Relaxed point defects in CdAl4Sb4S (R3m)

Each is one defect in a periodic cell, named by the atoms that it adds and removes. Nearby atoms may have rearranged, and its site needn't be the most stable one. Unless it was free, the lattice is the bulk crystal's, which may come from another functional.

Cd in place of one Al atom (Al27Cd8S7Sb28, charge -1), relaxed in r2SCAN:
70
Lattice="-10.8513 3.759 0 -2.1703 11.277 0 -2.1703 -1.253 -17.5668" pbc="T T T"
S -8.678 5.027 -16.656
S -13.029 12.535 -16.668
S -6.522 1.292 -16.641
S -13.054 4.993 -16.635
S -4.302 4.999 -16.633
S -10.845 8.77 -16.649
S -6.518 8.77 -16.647
Al -6.517 1.255 -14.38
Al -13.031 4.995 -14.373
Al -8.676 5.009 -14.393
Al -4.324 4.998 -14.372
Al -10.85 8.764 -14.386
Al -6.511 8.762 -14.384
Al -13.027 12.525 -14.402
Sb -4.351 0 -13.48
Sb -10.844 3.762 -13.497
Sb -6.506 3.763 -13.486
Sb -13.01 7.51 -13.473
Sb -8.682 7.52 -13.485
Sb -4.337 7.519 -13.488
Sb -10.862 11.282 -13.497
Al -6.502 3.745 -10.814
Al -10.836 3.762 -10.821
Al -13.012 7.511 -10.798
Al -8.677 7.518 -10.809
Al -4.339 7.513 -10.81
Al -10.864 11.281 -10.823
Al -6.51 11.271 -10.805
Sb -8.675 2.513 -9.904
Sb -4.332 2.508 -9.902
Sb -10.841 6.273 -9.9
Sb -6.509 6.256 -9.93
Sb -13.021 10.028 -9.906
Sb -8.697 10.041 -9.933
Sb -4.322 10.036 -9.934
Al -6.512 6.273 -7.253
Al -8.679 10.024 -7.255
Al -4.343 10.021 -7.255
Al -8.681 2.506 -7.215
Al -4.337 2.509 -7.217
Al -10.851 6.265 -7.216
Al -13.022 10.023 -7.219
Sb -6.512 8.784 -6.45
Sb -2.168 1.255 -6.328
Sb -8.676 5.025 -6.329
Sb -4.348 5.025 -6.328
Sb -10.848 8.786 -6.329
Sb -13.026 12.539 -6.331
Sb -8.677 12.537 -6.33
Cd -6.511 8.771 -3.666
Al -2.168 1.261 -3.633
Al -8.739 5.022 -3.636
Al -4.345 5.008 -3.633
Al -10.867 8.771 -3.634
Al -12.997 12.479 -3.637
Al -8.647 12.573 -3.636
Sb -10.874 3.723 -2.783
Sb -6.552 3.808 -2.78
Sb -2.18 3.77 -2.78
Sb -10.797 11.292 -2.782
Sb -8.773 7.489 -2.736
Sb -4.254 7.476 -2.734
Sb -6.501 11.38 -2.733
Cd -6.518 3.776 -0.019
Cd -2.175 3.76 -0.018
Cd -8.713 7.498 -0.003
Cd -4.306 7.506 -0.003
Cd -10.839 11.269 -0.02
Cd -6.518 11.311 -0.002
Cd -2.189 11.272 -0.023

Cd in place of one Al atom (Al27Cd8S7Sb28, atomic moments summing to 0.5 μB), relaxed in r2SCAN:
70
Lattice="-10.8513 3.759 0 -2.1703 11.277 0 -2.1703 -1.253 -17.5668" pbc="T T T"
Cd -8.69 2.516 -17.558
Cd -4.343 2.501 -17.556
Cd -13.014 10.014 -17.557
Cd -4.36 10.013 -17.56
Cd -10.88 6.243 -17.513
Cd -6.482 6.248 -17.524
Cd -8.689 10.056 -17.538
S -13.03 12.532 -16.667
S -6.519 1.289 -16.643
S -13.049 4.991 -16.635
S -8.679 5.02 -16.649
S -4.307 4.996 -16.635
S -10.849 8.769 -16.648
S -6.521 8.769 -16.648
Al -6.516 1.255 -14.376
Al -13.029 4.996 -14.367
Al -8.676 5.009 -14.381
Al -4.325 4.997 -14.367
Al -10.852 8.764 -14.379
Al -6.511 8.762 -14.378
Al -13.026 12.525 -14.396
Sb -4.35 0 -13.485
Sb -10.844 3.761 -13.496
Sb -6.505 3.762 -13.487
Sb -13.011 7.51 -13.473
Sb -8.682 7.52 -13.486
Sb -4.336 7.518 -13.492
Sb -10.86 11.282 -13.498
Al -6.504 3.745 -10.819
Al -10.836 3.761 -10.824
Al -13.014 7.512 -10.802
Al -8.676 7.517 -10.812
Al -4.337 7.511 -10.818
Al -10.863 11.281 -10.827
Al -6.51 11.274 -10.814
Sb -8.675 2.511 -9.911
Sb -4.334 2.509 -9.909
Sb -10.842 6.27 -9.909
Sb -6.507 6.254 -9.936
Sb -13.02 10.028 -9.913
Sb -8.694 10.039 -9.943
Sb -4.326 10.033 -9.947
Al -6.508 6.267 -7.27
Al -8.676 10.033 -7.276
Al -4.344 10.025 -7.28
Al -8.681 2.506 -7.232
Al -4.341 2.511 -7.233
Al -10.852 6.263 -7.233
Al -13.02 10.025 -7.237
Sb -6.513 8.773 -6.452
Sb -2.175 1.25 -6.339
Sb -8.678 5.021 -6.338
Sb -4.341 5.021 -6.335
Sb -10.841 8.783 -6.346
Sb -13.031 12.538 -6.342
Sb -8.68 12.534 -6.333
Al -2.176 1.265 -3.662
Al -8.711 5.019 -3.661
Al -4.319 5.001 -3.655
Al -10.837 8.811 -3.672
Cd -6.5 8.795 -3.691
Al -13.027 12.517 -3.666
Al -8.671 12.589 -3.653
Sb -10.881 3.742 -2.763
Sb -6.53 3.805 -2.758
Sb -2.137 3.759 -2.759
Sb -10.836 11.303 -2.76
Sb -4.264 7.449 -2.7
Sb -8.774 7.471 -2.695
Sb -6.53 11.377 -2.711

Cd in place of one Al atom (Al63Cd17S16Sb64, charge +1), relaxed in r2SCAN:
160
Lattice="-17.3621 0 0 -8.681 -15.036 0 -8.681 5.012 17.5668" pbc="T T T"
Cd -21.71 -15.03 0.016
Cd -17.363 -15.02 0.009
Cd -13.014 -15.025 0.011
Cd -8.68 -15.021 0.004
Cd -15.17 -11.292 0.047
Cd -10.852 -11.267 0.011
Cd -6.514 -11.266 0.014
Cd -21.695 -7.509 0.013
Cd -17.369 -7.48 0.043
Cd -13.038 -7.516 0.01
Cd -8.684 -7.509 0.01
Cd -15.197 -3.748 0.011
Cd -10.857 -3.75 0.009
Cd -6.507 -3.745 0.007
Cd -2.166 -3.74 0.013
Cd -19.562 -11.288 0.077
S -21.733 -12.538 0.937
S -17.366 -12.521 0.923
S -12.994 -12.534 0.933
S -8.681 -12.52 0.908
S -19.535 -8.766 0.922
S -15.202 -8.769 0.915
S -10.857 -8.761 0.903
S -6.509 -8.761 0.903
S -17.364 -4.972 0.934
S -13.028 -5.005 0.903
S -8.681 -5 0.899
S -4.335 -4.999 0.904
S -15.199 -1.241 0.907
S -10.855 -1.241 0.903
S -6.508 -1.237 0.905
S -2.16 -1.234 0.909
Al -26.042 -12.521 3.181
Al -21.713 -12.527 3.207
Al -17.362 -12.523 3.194
Al -13.009 -12.525 3.201
Al -23.871 -8.762 3.176
Al -19.534 -8.762 3.192
Al -15.194 -8.764 3.185
Al -10.853 -8.761 3.176
Al -21.698 -5.001 3.177
Al -17.362 -4.992 3.201
Al -13.024 -5.005 3.176
Al -8.681 -5.002 3.173
Al -19.524 -1.238 3.181
Al -15.195 -1.243 3.18
Al -10.852 -1.242 3.177
Al -6.506 -1.239 3.178
Sb -23.881 -13.779 4.091
Sb -19.534 -13.777 4.083
Sb -15.187 -13.773 4.082
Sb -10.841 -13.776 4.092
Sb -21.706 -10.016 4.084
Sb -17.364 -10.016 4.086
Sb -13.021 -10.013 4.08
Sb -8.68 -10.016 4.062
Sb -19.533 -6.254 4.082
Sb -15.192 -6.257 4.079
Sb -10.851 -6.255 4.068
Sb -6.509 -6.254 4.064
Sb -17.36 -2.489 4.093
Sb -13.025 -2.496 4.062
Sb -8.678 -2.494 4.063
Sb -4.332 -2.492 4.061
Al -26.042 -10.023 6.731
Al -23.87 -6.256 6.736
Al -10.848 -6.252 6.742
Al -21.691 -2.49 6.729
Al -13.028 -2.489 6.731
Al -8.679 -2.491 6.735
Al -21.704 -10.012 6.755
Al -17.361 -10.014 6.757
Al -13.019 -10.01 6.753
Al -19.533 -6.256 6.754
Al -15.188 -6.255 6.752
Al -17.36 -2.492 6.763
Al -19.528 1.264 6.764
Al -15.194 1.262 6.762
Al -10.85 1.263 6.755
Al -6.51 1.264 6.754
Sb -26.04 -7.522 7.615
Sb -23.861 -3.743 7.613
Sb -15.188 -3.75 7.65
Sb -10.861 -3.739 7.619
Sb -28.213 -11.265 7.651
Sb -23.876 -11.267 7.65
Sb -19.534 -11.267 7.652
Sb -15.189 -11.267 7.651
Sb -21.705 -7.507 7.652
Sb -17.361 -7.507 7.651
Sb -13.017 -7.504 7.651
Sb -19.534 -3.75 7.65
Sb -21.704 0.006 7.651
Sb -17.363 0.009 7.668
Sb -13.022 0.007 7.651
Sb -8.679 0.008 7.653
Al -28.208 -11.255 10.322
Al -23.873 -11.259 10.321
Al -19.533 -11.26 10.323
Al -15.189 -11.257 10.322
Al -26.029 -7.498 10.28
Al -21.706 -7.504 10.322
Al -17.359 -7.502 10.321
Al -13.008 -7.494 10.321
Al -23.877 -3.743 10.274
Al -19.538 -3.743 10.321
Al -15.182 -3.737 10.32
Al -10.834 -3.729 10.284
Al -21.707 0.012 10.322
Al -17.365 0.017 10.334
Al -13.018 0.016 10.323
Al -8.682 0.02 10.323
Sb -26.049 -5.006 11.134
Sb -23.881 -8.759 11.229
Sb -19.535 -8.756 11.223
Sb -15.186 -8.751 11.219
Sb -28.204 -8.75 11.223
Sb -21.721 -5.001 11.227
Sb -17.363 -4.999 11.224
Sb -13.008 -4.991 11.221
Sb -23.885 -1.252 11.229
Sb -19.544 -1.246 11.237
Sb -15.196 -1.24 11.233
Sb -10.854 -1.241 11.234
Sb -21.705 2.519 11.224
Sb -17.368 2.521 11.233
Sb -13.028 2.519 11.223
Sb -8.683 2.524 11.226
Al -23.83 -8.763 13.905
Al -28.187 -8.744 13.893
Al -19.521 -8.737 13.895
Al -15.168 -8.726 13.888
Cd -26.013 -4.962 13.884
Al -21.712 -4.986 13.898
Al -17.354 -4.963 13.891
Al -12.994 -4.949 13.892
Al -23.884 -1.221 13.903
Al -19.542 -1.231 13.908
Al -15.188 -1.218 13.906
Al -10.837 -1.17 13.912
Al -21.685 2.53 13.893
Al -17.359 2.531 13.905
Al -13.02 2.536 13.897
Al -8.669 2.549 13.899
Sb -30.385 -10.003 14.806
Sb -26.031 -10.003 14.803
Sb -21.674 -10.021 14.807
Sb -17.347 -9.984 14.798
Sb -19.529 -6.242 14.803
Sb -15.187 -6.231 14.804
Sb -21.726 -2.49 14.806
Sb -17.367 -2.477 14.805
Sb -13.013 -2.459 14.809
Sb -23.873 1.289 14.805
Sb -19.535 1.271 14.804
Sb -15.193 1.28 14.802
Sb -10.858 1.321 14.809
Sb -28.304 -6.299 14.888
Sb -23.811 -6.326 14.866
Sb -26.079 -2.387 14.865
